Relaxed structures: Co(0001) on Mg-ended KMgF3(001) (cubic perovskite structure)

The metal film is strained to fit the substrate, and the learned potential PET-MAD placed it. DFT then relaxed the substrate's upper half and the film's two nearest planes, with the rest of the film rigid.

The interface (60 Co, 45 F, 15 K and 15 Mg atoms), relaxed in r2SCAN+rVV10:
135
Lattice="3.9621 7.9243 0 -7.9243 3.9621 0 0 0 29.4416" pbc="T T F"
F -1.981 1.981 5.5
F -5.943 5.943 5.5
F -1.981 5.943 5.5
F 1.981 5.943 5.5
F -1.981 9.905 5.5
K 0 0 5.567
K -3.962 3.962 5.567
K 0 3.962 5.567
K -3.962 7.924 5.567
K 0 7.924 5.567
F -3.962 1.981 7.494
Mg -1.981 1.981 7.466
F 0 1.981 7.494
F -5.943 3.962 7.494
F -1.981 3.962 7.494
F 1.981 3.962 7.494
Mg -5.943 5.943 7.466
F -3.962 5.943 7.494
Mg -1.981 5.943 7.466
F 0 5.943 7.494
Mg 1.981 5.943 7.466
F -1.981 7.924 7.494
F 1.981 7.924 7.494
F -3.962 9.905 7.494
Mg -1.981 9.905 7.466
K 0 0 9.465
F -1.981 1.981 9.465
K -3.962 3.962 9.465
K 0 3.962 9.465
F -5.943 5.943 9.465
F -1.981 5.943 9.465
F 1.981 5.943 9.465
K -3.962 7.924 9.465
K 0 7.924 9.465
F -1.981 9.905 9.465
Mg -1.982 1.982 11.43
F -1.982 3.963 11.443
Mg -5.943 5.941 11.435
F -3.966 5.947 11.446
Mg -1.983 5.944 11.432
Mg 1.987 5.941 11.437
F -3.962 9.904 11.436
Mg -1.989 9.911 11.439
F 0.003 1.979 11.455
F -5.943 3.964 11.454
F 1.978 3.958 11.465
F 0.004 5.944 11.475
F -1.98 7.93 11.469
F 1.978 7.922 11.458
F -0.009 9.907 11.472
K -0.007 0.019 13.44
F -1.967 1.988 13.399
K -3.959 3.961 13.439
K -0.001 3.963 13.437
F -5.928 5.919 13.436
F -2.02 5.937 13.406
F 2.058 5.922 13.43
K -3.963 7.911 13.437
K -0.003 7.926 13.434
F -2.057 9.957 13.442
F -3.97 1.984 15.337
Mg -1.982 1.984 15.344
F -0.002 5.941 15.321
F 0.012 2.011 15.39
F -1.983 3.96 15.374
Mg -1.983 5.938 15.351
Mg -5.946 5.954 15.383
Mg 1.967 5.955 15.372
F -2.028 7.919 15.359
F 1.999 7.929 15.351
Mg -1.974 9.895 15.386
F -3.981 5.903 15.459
F -5.877 7.941 15.463
F -5.994 3.959 15.585
F -3.96 9.926 15.648
Co -6.183 3.909 17.988
Co -5.433 8.126 18.043
Co -3.835 9.976 17.953
Co -0.672 0.482 18.11
Co 0.896 2.327 18.14
Co -3.821 3.356 18.13
Co 0.123 4.718 18.116
Co -4.584 5.755 18.091
Co -0.654 7.068 18.141
Co -3.01 7.603 18.1
Co 0.92 8.913 18.148
Co -1.451 2.875 18.177
Co -2.244 5.193 18.2
Co 1.707 6.575 18.206
Co -1.441 9.436 18.208
Co -4.867 4.36 20.011
Co -7.217 4.883 20.019
Co -5.639 6.746 20.027
Co 3.091 6.992 20.034
Co -4.065 8.605 19.976
Co -2.494 10.456 20.009
Co -1.675 1.44 20.067
Co -0.096 3.307 20.066
Co -2.488 3.818 20.09
Co 1.495 5.133 20.053
Co -0.883 5.674 20.069
Co -3.278 6.218 20.058
Co 0.684 7.534 20.085
Co -1.695 8.041 20.077
Co -0.093 9.906 20.079
Co -0.667 0.471 22.109
Co 0.918 2.32 22.109
Co -1.459 2.848 22.109
Co -3.837 3.377 22.109
Co -6.214 3.905 22.109
Co 0.126 4.697 22.109
Co -2.252 5.226 22.109
Co -4.629 5.754 22.109
Co 1.71 6.546 22.109
Co -0.667 7.074 22.109
Co -3.044 7.603 22.109
Co -5.421 8.131 22.109
Co 0.918 8.924 22.109
Co -1.459 9.452 22.109
Co -3.837 9.98 22.109
Co -1.723 1.439 24.112
Co -0.138 3.288 24.112
Co -2.516 3.817 24.112
Co -4.893 4.345 24.112
Co -7.27 4.873 24.112
Co 1.446 5.137 24.112
Co -0.931 5.666 24.112
Co -3.308 6.194 24.112
Co -5.685 6.722 24.112
Co 3.031 6.986 24.112
Co 0.654 7.515 24.112
Co -1.723 8.043 24.112
Co -4.101 8.571 24.112
Co -0.138 9.892 24.112
Co -2.516 10.42 24.112

The substrate's slab alone (45 F, 15 K and 15 Mg atoms), relaxed in r2SCAN+rVV10:
75
Lattice="3.9621 7.9243 0 -7.9243 3.9621 0 0 0 29.4416" pbc="T T F"
F -1.981 1.981 5.5
F -5.943 5.943 5.5
F -1.981 5.943 5.5
F 1.981 5.943 5.5
F -1.981 9.905 5.5
K 0 0 5.567
K -3.962 3.962 5.567
K 0 3.962 5.567
K -3.962 7.924 5.567
K 0 7.924 5.567
F -3.962 1.981 7.494
Mg -1.981 1.981 7.466
F 0 1.981 7.494
F -5.943 3.962 7.494
F -1.981 3.962 7.494
F 1.981 3.962 7.494
Mg -5.943 5.943 7.466
F -3.962 5.943 7.494
Mg -1.981 5.943 7.466
F 0 5.943 7.494
Mg 1.981 5.943 7.466
F -1.981 7.924 7.494
F 1.981 7.924 7.494
F -3.962 9.905 7.494
Mg -1.981 9.905 7.466
K 0 0 9.465
F -1.981 1.981 9.465
K -3.962 3.962 9.465
K 0 3.962 9.465
F -5.943 5.943 9.465
F -1.981 5.943 9.465
F 1.981 5.943 9.465
K -3.962 7.924 9.465
K 0 7.924 9.465
F -1.981 9.905 9.465
Mg -1.981 1.981 11.44
Mg -5.943 5.943 11.44
Mg -1.981 5.943 11.44
Mg 1.981 5.943 11.44
Mg -1.981 9.905 11.44
F -3.962 1.981 11.457
F 0 1.981 11.457
F -5.943 3.962 11.457
F -1.981 3.962 11.457
F 1.981 3.962 11.457
F -3.962 5.943 11.457
F 0 5.943 11.457
F -1.981 7.924 11.457
F 1.981 7.924 11.457
F -3.962 9.905 11.457
F -1.981 1.981 13.423
F -5.943 5.943 13.423
F -1.981 5.943 13.423
F 1.981 5.943 13.423
F -1.981 9.905 13.423
K 0 0 13.481
K -3.962 3.962 13.481
K 0 3.962 13.481
K -3.962 7.924 13.481
K 0 7.924 13.481
Mg -1.981 1.981 15.359
Mg -5.943 5.943 15.359
Mg -1.981 5.943 15.359
Mg 1.981 5.943 15.359
Mg -1.981 9.905 15.359
F -3.962 1.981 15.472
F 0 1.981 15.472
F -5.943 3.962 15.472
F -1.981 3.962 15.472
F 1.981 3.962 15.472
F -3.962 5.943 15.472
F 0 5.943 15.472
F -1.981 7.924 15.472
F 1.981 7.924 15.472
F -3.962 9.905 15.472

The strained film alone (60 Co atoms), relaxed in r2SCAN+rVV10:
60
Lattice="3.9621 7.9243 0 -7.9243 3.9621 0 0 0 29.4416" pbc="T T F"
Co -0.67 0.484 17.801
Co 0.915 2.333 17.801
Co -1.462 2.861 17.801
Co -3.839 3.389 17.801
Co -6.217 3.918 17.801
Co 0.123 4.71 17.801
Co -2.254 5.238 17.801
Co -4.632 5.767 17.801
Co 1.708 6.559 17.801
Co -0.67 7.088 17.801
Co -3.047 7.616 17.801
Co -5.424 8.144 17.801
Co 0.915 8.937 17.801
Co -1.462 9.465 17.801
Co -3.839 9.993 17.801
Co -1.697 1.462 19.73
Co -0.113 3.311 19.73
Co -2.49 3.839 19.73
Co -4.867 4.367 19.73
Co -7.244 4.895 19.73
Co 1.472 5.16 19.73
Co -0.905 5.688 19.73
Co -3.282 6.216 19.73
Co -5.66 6.744 19.73
Co 3.057 7.009 19.73
Co 0.68 7.537 19.73
Co -1.697 8.065 19.73
Co -4.075 8.594 19.73
Co -0.113 9.914 19.73
Co -2.49 10.442 19.73
Co -0.671 0.481 21.776
Co 0.914 2.33 21.776
Co -1.463 2.859 21.776
Co -3.84 3.387 21.776
Co -6.218 3.915 21.776
Co 0.122 4.708 21.776
Co -2.256 5.236 21.776
Co -4.633 5.764 21.776
Co 1.706 6.557 21.776
Co -0.671 7.085 21.776
Co -3.048 7.613 21.776
Co -5.425 8.142 21.776
Co 0.914 8.934 21.776
Co -1.463 9.462 21.776
Co -3.841 9.991 21.776
Co -1.727 1.45 23.78
Co -0.142 3.299 23.78
Co -2.52 3.827 23.78
Co -4.897 4.355 23.78
Co -7.274 4.884 23.78
Co 1.442 5.148 23.78
Co -0.935 5.676 23.78
Co -3.312 6.204 23.78
Co -5.689 6.733 23.78
Co 3.027 6.997 23.78
Co 0.65 7.525 23.78
Co -1.727 8.053 23.78
Co -4.105 8.582 23.78
Co -0.142 9.902 23.78
Co -2.52 10.431 23.78
